Relaxed structures from a DFT study of HCOOH adsorbed on bare α-quartz SiO2(0001), closed by siloxane bridges

They can include metastable forms and reference structures, such as a clean host or a free molecule. Learned potentials proposed many of the starting structures, and made any amorphous part.

A slab (CH16O79Si35), relaxed in r2SCAN+rVV10 with the first 56 atoms held:
131
Lattice="12.8783 0 0 -6.4392 11.153 0 0 0 25" pbc="T T F"
O 4.898 0.035 5
H 0.004 0.703 5.009
O 0.299 1.628 5
H 8.283 2.296 5.009
O 8.578 3.221 5
H 3.683 3.89 5.009
O 3.978 4.815 5
H -0.916 5.483 5.009
O -0.621 6.408 5
H 7.363 7.076 5.009
O 7.658 8.001 5
H 2.764 8.669 5.009
O 3.058 9.595 5
H -1.836 10.263 5.009
H 6.634 0.006 5.192
H 2.035 1.599 5.192
H 10.314 3.192 5.192
H 5.714 4.786 5.192
H 1.115 6.379 5.192
H -3.485 7.972 5.192
H 4.794 9.565 5.192
O 7.541 0.274 5.441
O 2.942 1.867 5.441
O -1.658 3.46 5.441
O 6.621 5.053 5.441
O 2.022 6.647 5.441
O -2.578 8.24 5.441
O 5.701 9.833 5.441
Si 4.106 0.968 6.098
Si -0.493 2.562 6.098
Si 7.786 4.155 6.098
Si 3.187 5.748 6.098
Si -1.413 7.341 6.098
Si 6.866 8.935 6.098
Si 2.267 10.528 6.098
O 9.677 0.513 6.697
O 5.077 2.107 6.697
O 0.478 3.7 6.697
O 8.757 5.293 6.697
O 4.157 6.887 6.697
O -0.442 8.48 6.697
O -5.042 10.073 6.697
O -0.869 1.538 7.291
O 7.41 3.131 7.291
O 2.81 4.724 7.291
O -1.789 6.317 7.291
O 6.49 7.911 7.291
O 1.891 9.504 7.291
O -2.709 11.097 7.291
Si 10.744 0.739 7.89
Si 6.144 2.333 7.89
Si 1.545 3.926 7.89
Si -3.054 5.519 7.89
Si 5.224 7.113 7.89
Si 0.625 8.706 7.89
Si -3.974 10.299 7.89
O 6.543 0.882 8.463
O 1.944 2.473 8.454
O 10.224 4.067 8.459
O 5.632 5.662 8.454
O 1.022 7.251 8.452
O -3.57 8.849 8.46
O 4.705 10.441 8.458
O 10.153 1.574 9.134
O 5.551 3.172 9.131
O 0.957 4.76 9.136
O -3.644 6.355 9.133
O 4.636 7.948 9.135
O 0.037 9.541 9.135
O -4.579 11.13 9.127
Si 1.856 1.476 9.712
Si 10.139 3.074 9.719
Si 5.543 4.672 9.717
Si 0.943 6.262 9.715
Si -3.654 7.854 9.72
Si 4.626 9.448 9.72
Si 0.024 11.04 9.723
O 7.709 0.239 10.693
O 0.543 1.59 10.662
O 3.1 1.811 10.682
O 8.83 3.179 10.671
O -1.494 3.428 10.69
O 4.23 4.798 10.661
O 6.787 5.018 10.691
O -0.368 6.365 10.668
O 2.186 6.627 10.682
O 7.912 7.961 10.67
O -2.41 8.205 10.692
O 3.316 9.552 10.672
O 5.871 9.805 10.689
O -1.286 11.141 10.676
Si 7.835 0.315 12.309
Si 0.513 1.437 12.285
Si 3.247 1.908 12.295
Si 8.786 3.027 12.297
Si -1.368 3.503 12.303
Si 4.194 4.615 12.287
Si 6.909 5.097 12.307
Si -0.408 6.213 12.292
Si 2.318 6.691 12.296
Si 7.87 7.805 12.295
Si -2.284 8.281 12.307
Si 3.275 9.397 12.297
Si 6 9.882 12.304
Si -1.33 10.989 12.302
O 4.3 3.056 12.641
O 8.865 1.475 12.71
O -0.324 4.657 12.702
O 7.943 6.254 12.708
O 3.35 7.842 12.708
O -1.253 9.437 12.713
O -5.846 11.041 12.704
O 2.83 5.259 12.836
O 3.759 0.492 12.857
O 6.382 0.591 12.941
O -0.827 2.095 12.86
O 1.786 2.212 12.917
O 7.441 3.683 12.859
O 10.06 3.785 12.935
O 5.455 5.384 12.932
O -1.755 6.863 12.856
O 0.866 6.963 12.935
O 6.526 8.467 12.857
O -3.737 8.56 12.938
O 1.929 10.052 12.859
O 4.546 10.157 12.936
H 1.375 4.042 14.297
O 1.19 4.168 15.245
O 3.353 3.555 15.428
C 2.31 3.893 15.919
H 2.138 4.021 16.997

A slab (CH16O79Si35), relaxed in r2SCAN+rVV10 with the first 56 atoms held:
131
Lattice="12.8783 0 0 -6.4392 11.153 0 0 0 25" pbc="T T F"
O 4.898 0.035 5
H 0.004 0.703 5.009
O 0.299 1.628 5
H 8.283 2.296 5.009
O 8.578 3.221 5
H 3.683 3.89 5.009
O 3.978 4.815 5
H -0.916 5.483 5.009
O -0.621 6.408 5
H 7.363 7.076 5.009
O 7.658 8.001 5
H 2.764 8.669 5.009
O 3.058 9.595 5
H -1.836 10.263 5.009
H 6.634 0.006 5.192
H 2.035 1.599 5.192
H 10.314 3.192 5.192
H 5.714 4.786 5.192
H 1.115 6.379 5.192
H -3.485 7.972 5.192
H 4.794 9.565 5.192
O 7.541 0.274 5.441
O 2.942 1.867 5.441
O -1.658 3.46 5.441
O 6.621 5.053 5.441
O 2.022 6.647 5.441
O -2.578 8.24 5.441
O 5.701 9.833 5.441
Si 4.106 0.968 6.098
Si -0.493 2.562 6.098
Si 7.786 4.155 6.098
Si 3.187 5.748 6.098
Si -1.413 7.341 6.098
Si 6.866 8.935 6.098
Si 2.267 10.528 6.098
O 9.677 0.513 6.697
O 5.077 2.107 6.697
O 0.478 3.7 6.697
O 8.757 5.293 6.697
O 4.157 6.887 6.697
O -0.442 8.48 6.697
O -5.042 10.073 6.697
O -0.869 1.538 7.291
O 7.41 3.131 7.291
O 2.81 4.724 7.291
O -1.789 6.317 7.291
O 6.49 7.911 7.291
O 1.891 9.504 7.291
O -2.709 11.097 7.291
Si 10.744 0.739 7.89
Si 6.144 2.333 7.89
Si 1.545 3.926 7.89
Si -3.054 5.519 7.89
Si 5.224 7.113 7.89
Si 0.625 8.706 7.89
Si -3.974 10.299 7.89
O 1.031 7.252 8.448
O 6.539 0.88 8.46
O 1.95 2.473 8.453
O 10.224 4.068 8.462
O 5.621 5.66 8.456
O -3.577 8.847 8.458
O 4.703 10.439 8.456
O 10.156 1.576 9.134
O 5.553 3.168 9.134
O 0.956 4.76 9.135
O -3.646 6.355 9.132
O 4.631 7.947 9.133
O 0.035 9.539 9.136
O -4.563 11.133 9.134
Si 1.862 1.482 9.713
Si 10.139 3.075 9.726
Si 5.538 4.668 9.718
Si 0.944 6.263 9.711
Si -3.66 7.854 9.719
Si 4.619 9.447 9.718
Si 0.018 11.039 9.721
O 7.699 0.242 10.693
O 0.546 1.588 10.655
O 3.1 1.838 10.691
O 8.819 3.176 10.666
O -1.506 3.433 10.704
O 4.223 4.767 10.667
O 6.777 5.028 10.691
O -0.373 6.38 10.652
O 2.185 6.619 10.685
O 7.907 7.957 10.671
O -2.418 8.213 10.69
O 3.307 9.553 10.669
O 5.864 9.799 10.687
O -1.296 11.142 10.67
Si 7.826 0.321 12.308
Si 0.493 1.429 12.277
Si 3.223 1.911 12.305
Si 8.78 3.03 12.294
Si -1.378 3.502 12.327
Si 4.18 4.619 12.291
Si 6.903 5.097 12.306
Si -0.416 6.212 12.274
Si 2.307 6.697 12.299
Si 7.863 7.802 12.296
Si -2.292 8.279 12.305
Si 3.266 9.403 12.294
Si 5.992 9.876 12.301
Si -1.34 10.99 12.296
O 8.856 1.479 12.71
O 4.246 3.07 12.717
O -0.311 4.655 12.672
O 7.934 6.252 12.712
O 3.339 7.849 12.708
O -1.264 9.439 12.713
O -5.849 11.032 12.694
O -0.856 2.07 12.836
O 2.825 5.271 12.847
O -1.762 6.858 12.844
O 3.75 0.495 12.855
O 6.37 0.595 12.937
O 1.761 2.202 12.927
O 7.426 3.678 12.851
O 10.043 3.799 12.933
O 5.446 5.379 12.934
O 0.851 6.969 12.928
O 6.518 8.461 12.856
O -3.744 8.556 12.939
O 1.919 10.057 12.857
O 4.539 10.158 12.933
H 1.203 4.054 14.357
O 1.297 4.257 15.304
O -0.884 3.672 15.374
C 0.125 4.048 15.907
H 0.214 4.275 16.979

A slab (CH16O79Si35), relaxed in r2SCAN+rVV10 with the first 56 atoms held:
131
Lattice="12.8783 0 0 -6.4392 11.153 0 0 0 25" pbc="T T F"
O 4.898 0.035 5
H 0.004 0.703 5.009
O 0.299 1.628 5
H 8.283 2.296 5.009
O 8.578 3.221 5
H 3.683 3.89 5.009
O 3.978 4.815 5
H -0.916 5.483 5.009
O -0.621 6.408 5
H 7.363 7.076 5.009
O 7.658 8.001 5
H 2.764 8.669 5.009
O 3.058 9.595 5
H -1.836 10.263 5.009
H 6.634 0.006 5.192
H 2.035 1.599 5.192
H 10.314 3.192 5.192
H 5.714 4.786 5.192
H 1.115 6.379 5.192
H -3.485 7.972 5.192
H 4.794 9.565 5.192
O 7.541 0.274 5.441
O 2.942 1.867 5.441
O -1.658 3.46 5.441
O 6.621 5.053 5.441
O 2.022 6.647 5.441
O -2.578 8.24 5.441
O 5.701 9.833 5.441
Si 4.106 0.968 6.098
Si -0.493 2.562 6.098
Si 7.786 4.155 6.098
Si 3.187 5.748 6.098
Si -1.413 7.341 6.098
Si 6.866 8.935 6.098
Si 2.267 10.528 6.098
O 9.677 0.513 6.697
O 5.077 2.107 6.697
O 0.478 3.7 6.697
O 8.757 5.293 6.697
O 4.157 6.887 6.697
O -0.442 8.48 6.697
O -5.042 10.073 6.697
O -0.869 1.538 7.291
O 7.41 3.131 7.291
O 2.81 4.724 7.291
O -1.789 6.317 7.291
O 6.49 7.911 7.291
O 1.891 9.504 7.291
O -2.709 11.097 7.291
Si 10.744 0.739 7.89
Si 6.144 2.333 7.89
Si 1.545 3.926 7.89
Si -3.054 5.519 7.89
Si 5.224 7.113 7.89
Si 0.625 8.706 7.89
Si -3.974 10.299 7.89
O 6.541 0.881 8.459
O 1.943 2.473 8.456
O 10.222 4.067 8.458
O 5.628 5.659 8.45
O 1.028 7.254 8.458
O -3.578 8.846 8.456
O 4.706 10.44 8.456
O 10.151 1.574 9.133
O 5.554 3.167 9.134
O 0.96 4.762 9.136
O -3.645 6.354 9.134
O 4.637 7.947 9.136
O 0.034 9.541 9.133
O -4.568 11.133 9.133
Si 1.858 1.48 9.717
Si 10.136 3.073 9.719
Si 5.541 4.669 9.711
Si 0.943 6.263 9.72
Si -3.662 7.854 9.718
Si 4.623 9.449 9.72
Si 0.021 11.04 9.72
O 7.703 0.244 10.691
O 0.549 1.59 10.67
O 3.104 1.831 10.687
O 8.823 3.18 10.668
O -1.5 3.425 10.691
O 4.221 4.773 10.651
O 6.778 5.025 10.689
O -0.382 6.363 10.656
O 2.174 6.622 10.703
O 7.904 7.955 10.668
O -2.42 8.216 10.688
O 3.311 9.556 10.668
O 5.867 9.807 10.689
O -1.291 11.142 10.671
Si 7.831 0.314 12.306
Si 0.506 1.437 12.295
Si 3.232 1.906 12.3
Si 8.778 3.027 12.293
Si -1.375 3.504 12.306
Si 4.179 4.615 12.272
Si 6.899 5.1 12.305
Si -0.426 6.213 12.279
Si 2.302 6.699 12.323
Si 7.858 7.807 12.294
Si -2.296 8.284 12.303
Si 3.269 9.395 12.294
Si 5.989 9.883 12.305
Si -1.333 10.987 12.296
O 8.856 1.476 12.71
O 4.261 3.067 12.7
O -0.338 4.662 12.702
O 7.929 6.256 12.713
O 3.354 7.841 12.694
O -1.262 9.436 12.712
O -5.855 11.039 12.709
O 2.809 5.244 12.823
O -1.775 6.86 12.843
O 3.758 0.492 12.856
O 6.376 0.591 12.937
O -0.839 2.092 12.86
O 1.779 2.2 12.933
O 7.43 3.684 12.853
O 10.05 3.785 12.934
O 5.439 5.38 12.923
O 0.838 6.97 12.93
O 6.514 8.466 12.854
O -3.749 8.564 12.934
O 1.919 10.049 12.852
O 4.535 10.163 12.932
H 1.78 4.607 14.453
O 1.508 4.58 15.388
O 2.443 6.637 15.417
C 1.883 5.726 15.965
H 1.603 5.716 17.027

A slab (CH16O79Si35), relaxed in r2SCAN+rVV10 with the first 56 atoms held:
131
Lattice="12.8783 0 0 -6.4392 11.153 0 0 0 25" pbc="T T F"
O 4.898 0.035 5
H 0.004 0.703 5.009
O 0.299 1.628 5
H 8.283 2.296 5.009
O 8.578 3.221 5
H 3.683 3.89 5.009
O 3.978 4.815 5
H -0.916 5.483 5.009
O -0.621 6.408 5
H 7.363 7.076 5.009
O 7.658 8.001 5
H 2.764 8.669 5.009
O 3.058 9.595 5
H -1.836 10.263 5.009
H 6.634 0.006 5.192
H 2.035 1.599 5.192
H 10.314 3.192 5.192
H 5.714 4.786 5.192
H 1.115 6.379 5.192
H -3.485 7.972 5.192
H 4.794 9.565 5.192
O 7.541 0.274 5.441
O 2.942 1.867 5.441
O -1.658 3.46 5.441
O 6.621 5.053 5.441
O 2.022 6.647 5.441
O -2.578 8.24 5.441
O 5.701 9.833 5.441
Si 4.106 0.968 6.098
Si -0.493 2.562 6.098
Si 7.786 4.155 6.098
Si 3.187 5.748 6.098
Si -1.413 7.341 6.098
Si 6.866 8.935 6.098
Si 2.267 10.528 6.098
O 9.677 0.513 6.697
O 5.077 2.107 6.697
O 0.478 3.7 6.697
O 8.757 5.293 6.697
O 4.157 6.887 6.697
O -0.442 8.48 6.697
O -5.042 10.073 6.697
O -0.869 1.538 7.291
O 7.41 3.131 7.291
O 2.81 4.724 7.291
O -1.789 6.317 7.291
O 6.49 7.911 7.291
O 1.891 9.504 7.291
O -2.709 11.097 7.291
Si 10.744 0.739 7.89
Si 6.144 2.333 7.89
Si 1.545 3.926 7.89
Si -3.054 5.519 7.89
Si 5.224 7.113 7.89
Si 0.625 8.706 7.89
Si -3.974 10.299 7.89
O 6.544 0.881 8.458
O 1.945 2.474 8.457
O 10.222 4.066 8.459
O 5.625 5.66 8.455
O 1.023 7.254 8.459
O -3.575 8.847 8.459
O 4.708 10.439 8.452
O 10.155 1.573 9.135
O 5.552 3.167 9.133
O 0.956 4.762 9.134
O -3.645 6.355 9.133
O 4.633 7.947 9.134
O 0.035 9.542 9.133
O -4.566 11.134 9.133
Si 1.862 1.481 9.718
Si 10.141 3.074 9.72
Si 5.541 4.667 9.716
Si 0.942 6.262 9.722
Si -3.658 7.854 9.72
Si 4.622 9.448 9.714
Si 0.022 11.041 9.719
O 7.704 0.245 10.69
O 0.549 1.586 10.668
O 3.105 1.834 10.689
O 8.829 3.176 10.67
O -1.495 3.429 10.691
O 4.231 4.773 10.665
O 6.788 5.019 10.683
O -0.371 6.364 10.671
O 2.182 6.622 10.693
O 7.908 7.96 10.671
O -2.415 8.209 10.692
O 3.31 9.563 10.662
O 5.866 9.803 10.685
O -1.29 11.145 10.67
Si 7.83 0.317 12.305
Si 0.508 1.435 12.293
Si 3.233 1.91 12.304
Si 8.787 3.025 12.295
Si -1.367 3.506 12.306
Si 4.182 4.616 12.291
Si 6.912 5.096 12.296
Si -0.411 6.214 12.297
Si 2.311 6.688 12.312
Si 7.867 7.804 12.297
Si -2.288 8.282 12.307
Si 3.265 9.397 12.284
Si 5.992 9.879 12.298
Si -1.333 10.991 12.295
O 8.86 1.474 12.713
O 4.268 3.064 12.704
O -0.336 4.662 12.711
O 7.942 6.252 12.705
O 3.351 7.846 12.693
O -1.257 9.44 12.71
O -5.858 11.035 12.707
O 2.829 5.261 12.837
O 3.759 0.493 12.856
O 6.377 0.595 12.937
O -0.839 2.088 12.855
O 1.779 2.19 12.935
O 7.44 3.683 12.857
O 10.057 3.782 12.937
O 5.458 5.374 12.928
O -1.76 6.866 12.857
O 0.858 6.975 12.937
O 6.518 8.462 12.854
O -3.742 8.563 12.938
O 1.922 10.053 12.852
O 4.538 10.149 12.935
H 4.911 8.222 15.163
C 4.894 7.152 15.406
O 3.912 6.467 15.458
O 6.144 6.722 15.639
H 6.081 5.774 15.836
